Relaxed structures: P42/nmc ZrO2(101) on P42/mnm MnF2(110)

2 cells of ZrO2(101) on 2 of MnF2(110), with [10-1] along [001]; the film is strained by +4.0% and −4.9% in the plane and +1.2% along its normal. The learned potential PET-MAD placed the film on the substrate, for up to three pairs of terminations. DFT then relaxed up to 6 Å on each side of the interface, with the rest of the substrate held and the rest of the film rigid, and the same atoms of each slab alone.

The interface (48 F, 24 Mn, 56 O and 28 Zr atoms), relaxed in r2SCAN+rVV10:
156
Lattice="6.5793 0 0 0 6.8383 0 0 0 53.76" pbc="T T F"
F 0 0 6.594
F 3.29 0 6.594
Mn 1.645 0 7.934
Mn 4.934 0 7.934
F 1.645 2.078 7.934
F 4.934 2.078 7.934
Mn 0 3.419 7.934
Mn 3.29 3.419 7.934
F 1.645 4.76 7.934
F 4.934 4.76 7.934
F 0 0 9.275
F 3.29 0 9.275
F 0 3.419 10.013
F 3.29 3.419 10.013
Mn 0 0 11.354
Mn 3.29 0 11.354
F 1.645 1.341 11.354
F 4.934 1.341 11.354
Mn 1.645 3.419 11.354
Mn 4.934 3.419 11.354
F 1.645 5.498 11.354
F 4.934 5.498 11.354
F 0 3.419 12.694
F 3.29 3.419 12.694
F 0 0 13.432
F 3.29 0 13.432
Mn 1.645 0 14.773
Mn 4.934 0 14.773
F 1.645 2.078 14.773
F 4.934 2.078 14.773
Mn 0 3.419 14.773
Mn 3.29 3.419 14.773
F 1.645 4.76 14.773
F 4.934 4.76 14.773
F 0 0 16.114
F 3.29 0 16.114
F 0 3.419 16.851
F 3.29 3.419 16.851
Mn 0 0 18.192
Mn 3.29 0 18.192
F 1.645 1.341 18.192
F 4.934 1.341 18.192
Mn 1.645 3.419 18.192
Mn 4.934 3.419 18.192
F 1.645 5.498 18.192
F 4.934 5.498 18.192
F 0 3.419 19.533
F 3.29 3.419 19.533
F 0 0 20.27
F 3.29 0 20.27
F 5.008 4.788 21.526
F 4.91 2.08 21.559
Mn 6.571 3.38 21.589
Mn 3.326 3.501 21.566
Mn 1.62 0.022 21.653
Mn 4.904 0.008 21.659
F 1.699 2.111 21.685
F 1.602 4.768 21.674
F 6.532 0.186 22.994
F 3.241 6.642 22.999
F 3.508 3.64 23.588
F 6.574 3.391 23.687
Mn 1.82 3.357 24.659
F 1.773 1.242 24.786
F 4.981 5.718 24.863
Mn 6.381 0.421 25.095
F 4.631 1.604 25.129
Mn 3.088 6.521 25.134
Mn 5.186 3.67 25.23
F 1.161 5.535 25.279
F 3.24 4.022 26.013
F 0.512 2.76 26.197
O 5.86 0.682 27.302
O 5.551 4.355 27.329
O 3.122 6.177 27.278
O 2.78 2.439 27.825
Zr 3.655 4.322 28.131
Zr 3.91 0.879 28.283
Zr 0.507 2.452 28.255
Zr 0.128 5.888 28.349
O 1.384 4.334 28.633
O 1.265 0.685 28.924
O 5.135 2.493 29.154
O 4.904 5.945 29.242
O 3.435 0.838 30.341
O 3.422 4.206 30.293
O 0.714 2.561 30.501
O 0.529 5.866 30.61
Zr 1.5 0.792 31.149
Zr 4.657 2.522 31.208
Zr 1.571 4.226 31.205
Zr 4.689 5.934 31.307
O 5.659 0.83 31.777
O 5.588 4.203 31.842
O 2.78 2.517 32.147
O 2.772 5.946 32.129
O 1.165 0.812 33.266
O 1.165 4.231 33.266
O 4.955 2.514 33.608
O 4.955 5.933 33.608
Zr 5.88 0.805 34.18
Zr 2.484 2.518 34.209
Zr 5.88 4.224 34.18
Zr 2.484 5.937 34.209
O 3.396 0.81 34.794
O 3.396 4.229 34.794
O 0.617 2.515 35.122
O 0.617 5.934 35.122
O 5.617 0.812 36.26
O 5.617 4.231 36.26
O 2.827 2.514 36.602
O 2.827 5.933 36.602
Zr 3.752 0.805 37.174
Zr 0.356 2.518 37.202
Zr 3.752 4.224 37.174
Zr 0.356 5.937 37.202
O 1.268 0.81 37.788
O 1.268 4.229 37.788
O 5.069 2.515 38.116
O 5.069 5.934 38.116
O 3.489 0.812 39.253
O 3.489 4.231 39.253
O 0.699 2.514 39.596
O 0.699 5.933 39.596
Zr 1.624 0.805 40.167
Zr 4.808 2.518 40.196
Zr 1.624 4.224 40.167
Zr 4.808 5.937 40.196
O 5.72 0.81 40.781
O 5.72 4.229 40.781
O 2.941 2.515 41.109
O 2.941 5.934 41.109
O 1.344 0.806 42.233
O 1.344 4.225 42.233
O 5.066 2.518 42.549
O 5.066 5.937 42.549
Zr 6.025 0.808 43.076
Zr 6.025 4.228 43.076
Zr 2.557 2.515 43.221
Zr 2.557 5.935 43.221
O 3.498 0.807 43.817
O 3.498 4.226 43.817
O 0.671 2.517 44.039
O 0.671 5.936 44.039
O 5.686 0.807 45.117
O 5.686 4.226 45.117
O 2.72 2.518 45.567
O 2.72 5.937 45.567
Zr 3.889 0.808 46.002
Zr 3.889 4.227 46.002
Zr 0.338 2.516 46.162
Zr 0.338 5.936 46.162
O 4.907 2.519 46.928
O 4.907 5.939 46.928
O 1.047 0.807 46.953
O 1.047 4.226 46.953

The strained slab of P42/nmc ZrO2(101) alone (56 O and 28 Zr atoms), relaxed in r2SCAN+rVV10:
84
Lattice="6.5793 0 0 0 6.8383 0 0 0 33.6" pbc="T T F"
O 2.299 3.372 7.042
O 2.298 6.791 7.043
O 5.016 1.663 7.07
O 5.016 5.082 7.07
Zr 3.006 1.663 7.83
Zr 3.007 5.082 7.83
Zr 6.044 3.372 7.985
Zr 6.045 6.791 7.985
O 0.634 1.663 8.427
O 0.634 5.081 8.427
O 4.231 3.373 8.863
O 4.232 6.792 8.863
O 2.675 1.663 9.953
O 2.675 5.082 9.953
O 6.407 3.372 10.169
O 6.408 6.792 10.168
Zr 0.78 1.663 10.769
Zr 0.78 5.082 10.769
Zr 3.899 3.371 10.907
Zr 3.898 6.79 10.907
O 4.854 1.661 11.443
O 4.854 5.08 11.443
O 1.99 3.374 11.746
O 1.99 6.793 11.746
O 0.392 1.667 12.877
O 0.392 5.086 12.877
O 4.182 3.369 13.22
O 4.182 6.788 13.22
Zr 5.106 1.66 13.792
Zr 1.711 3.373 13.82
Zr 5.106 5.079 13.792
Zr 1.711 6.792 13.82
O 2.623 1.665 14.406
O 2.623 5.084 14.406
O 6.423 3.37 14.733
O 6.423 6.789 14.733
O 4.844 1.667 15.871
O 4.844 5.086 15.871
O 2.054 3.369 16.213
O 2.054 6.788 16.213
Zr 2.979 1.66 16.785
Zr 6.162 3.373 16.814
Zr 2.979 5.079 16.785
Zr 6.162 6.792 16.814
O 0.495 1.665 17.399
O 0.495 5.084 17.399
O 4.295 3.37 17.727
O 4.295 6.789 17.727
O 2.716 1.667 18.865
O 2.716 5.086 18.865
O 6.505 3.369 19.207
O 6.505 6.788 19.207
Zr 0.851 1.66 19.779
Zr 4.035 3.373 19.808
Zr 0.851 5.079 19.779
Zr 4.035 6.792 19.808
O 4.947 1.665 20.393
O 4.947 5.084 20.393
O 2.167 3.37 20.721
O 2.167 6.789 20.721
O 0.571 1.661 21.845
O 0.571 5.08 21.845
O 4.293 3.373 22.161
O 4.293 6.793 22.161
Zr 5.251 1.663 22.688
Zr 5.251 5.083 22.688
Zr 1.784 3.371 22.833
Zr 1.784 6.79 22.833
O 2.725 1.662 23.428
O 2.725 5.081 23.428
O 6.477 3.372 23.65
O 6.477 6.792 23.65
O 4.913 1.662 24.728
O 4.913 5.082 24.728
O 1.947 3.373 25.179
O 1.947 6.792 25.179
Zr 3.116 1.663 25.613
Zr 3.116 5.082 25.613
Zr 6.144 3.372 25.773
Zr 6.144 6.791 25.773
O 4.134 3.374 26.54
O 4.134 6.794 26.54
O 0.273 1.662 26.565
O 0.273 5.082 26.565
